Relaxed structures from a DFT study of an interstitial O2 molecule in amorphous In-Ga oxide (In:Ga = 1:2)

They can include metastable forms and reference structures, such as a clean host or a free molecule. Learned potentials proposed many of the starting structures, and made any amorphous part.

A periodic cell (Ga48In24O110, charge -2), relaxed in HSE06:
182
Lattice="12.9683 0 0 0 12.9683 0 0 0 12.9683" pbc="T T T"
O 11.132 10.28 0.086
O 6.631 5.116 0.321
In 8.615 6.07 0.316
In 10.052 3.106 0.418
Ga 4.601 12.484 0.425
O 10.318 7.23 0.588
Ga 4.394 2.555 0.735
In 4.515 6.075 0.747
Ga 1.001 11.773 0.668
O 12.12 4.989 0.825
O 9.35 12.095 0.792
Ga 7.965 0.34 0.862
O 1.046 9.969 1.012
Ga 12.249 1.314 1.075
Ga 0.805 4.186 1.129
O 5.442 8.35 1.157
O 4.317 10.798 1.165
O 2.308 12.881 1.159
O 12.391 12.472 1.318
Ga 7.428 9.063 1.459
Ga 11.752 6.627 1.563
O 6.013 2.399 1.68
O 8.789 4.3 1.657
Ga 10.952 11.185 1.725
O 10.638 1.776 1.839
Ga 6.807 4.046 1.816
O 7.818 7.245 1.9
O 0.416 2.529 1.966
O 3.179 7.25 2.017
O 3.186 2.49 2.13
O 4.674 0.078 2.327
O 1.736 4.966 2.475
O 5.048 5.125 2.515
O 0.102 7.407 2.54
O 6.678 10.514 2.5
Ga 2.895 0.752 2.636
O 8.981 9.415 2.643
O 7.887 0.44 2.742
Ga 4.415 8.399 2.719
Ga 0.529 9.338 2.766
O 11.753 9.884 2.955
Ga 5.089 11.3 3
O 10.53 6.282 3.085
Ga 1.766 6.735 3.192
Ga 9.072 7.686 3.266
O 10.324 11.939 3.347
In 8.307 11.339 3.427
In 3.432 4.091 3.529
In 6.064 1.272 3.571
O 7.093 4.221 3.64
O 1.283 10.967 3.552
In 10.155 1.039 3.69
In 9.129 4.642 3.721
Ga 0.195 2.618 3.834
O 4.127 9.924 3.794
Ga 6.23 5.885 3.979
O 5.528 7.631 3.969
O 1.764 8.486 3.963
O 12.347 1.015 4.154
O 2.38 0.456 4.372
O 8.099 6.472 4.426
O 9.855 2.939 4.48
O 12.335 4.087 4.549
O 5.745 12.309 4.534
O 4.311 2.42 4.594
O 2.498 5.655 4.745
Ga 11.337 6.559 4.759
Ga 2.353 10.047 4.813
In 0.532 12.422 4.826
O 1.741 3.055 4.875
In 10.934 10.064 4.881
O 10.143 8.023 4.978
O 5.086 5.154 5.227
O 6.912 2.001 5.313
O 0.066 6.521 5.301
O 8.928 10.617 5.263
Ga 0.876 4.767 5.494
O 9.533 0.487 5.633
Ga 2.873 1.688 5.717
In 5.283 8.758 5.667
O 10.264 5.523 5.881
In 5.487 3.312 6.082
O 12.551 9.189 6.05
In 10.86 3.511 6.228
Ga 8.869 6.916 6.199
O 3.323 9.239 6.166
O 1.507 11.198 6.211
O 11.836 11.738 6.222
Ga 3.649 5.964 6.304
O 7.492 8.267 6.402
Ga 8.191 1.442 6.463
Ga 7.902 10.033 6.619
O 6.105 10.41 6.622
In 5.408 12.346 6.62
Ga 0.573 7.715 6.677
Ga 10.894 0.247 6.832
O 4.355 1.163 6.995
O 11.853 1.832 6.97
O 4.837 7.218 7.005
O 2.023 6.582 7.126
O 1.654 1.203 7.159
O 0.257 4.143 7.17
O 3.694 4.288 7.201
O 7.762 5.787 7.19
O 9.043 2.851 7.268
Ga 0.042 10.544 7.35
O 7.285 0.152 7.468
O 3.637 11.555 7.849
Ga 2.989 9.8 7.859
Ga 0.418 2.393 8.031
O 6.076 3.174 8.032
O 9.717 7.738 7.968
O 8.905 10.565 8.049
O 12.556 6.892 8.149
In 6.588 7.231 8.11
O 1.259 9.092 8.103
Ga 2.273 12.751 8.268
O 9.987 0.071 8.428
In 7.93 4.171 8.408
In 1.262 5.384 8.67
O 11.8 9.739 8.742
Ga 4.563 4.525 8.803
Ga 10.828 6.538 8.781
O 0.728 11.779 8.792
Ga 8.257 12.17 8.787
O 9.995 4.934 8.939
Ga 10.007 9.356 8.863
In 4.911 1.574 9.078
O 5.96 5.635 9.248
O 3.963 9.058 9.26
O 6.554 11.45 9.366
O 1.332 3.412 9.461
Ga 0.034 8.374 9.514
O 6.889 8.728 9.459
O 12.499 1.542 9.575
O 3.039 0.701 9.695
O 3.155 5.486 9.694
Ga 5.465 10.025 9.808
Ga 10.859 0.743 9.91
O 4.496 3.268 10.151
O 6.532 1.183 10.34
O 1.185 7.05 10.303
O 9.779 2.192 10.398
O 11.449 7.253 10.432
O 7.691 3.837 10.472
Ga 10.282 4.02 10.49
In 3.327 7.421 10.491
Ga 0.022 11.462 10.503
O 12.119 4.247 10.622
O 9.534 9.38 10.657
O 4.725 11.795 10.718
O 8.479 12.454 10.693
O 11.303 12.161 10.808
Ga 7.976 2.101 11.021
Ga 0.102 2.625 10.992
O 0.267 9.645 10.97
Ga 6.543 12.426 11.03
In 2.82 3.802 11.202
In 6.375 5.346 11.239
Ga 7.497 8.643 11.264
Ga 2.605 0.483 11.524
O 7.851 6.864 11.483
O 5.718 9.458 11.562
In 12.787 5.886 11.701
O 1.682 2.087 11.811
O 4.745 6.597 11.754
O 3.746 11.734 11.752
O 1.118 12.228 11.804
In 9.611 11.198 11.914
O 9.773 4.658 12.104
In 10.911 8.491 12.085
O 2.922 8.684 12.176
O 1.394 4.734 12.423
O 11.883 2.159 12.454
Ga 1.131 8.917 12.479
O 4.155 1.144 12.557
O 8.35 1.851 12.811
O 12.828 7.628 12.82
O 8.119 9.524 12.775
O 4.081 4.128 12.881
Ga 4.487 9.446 12.898
O 6.485 12.541 12.912
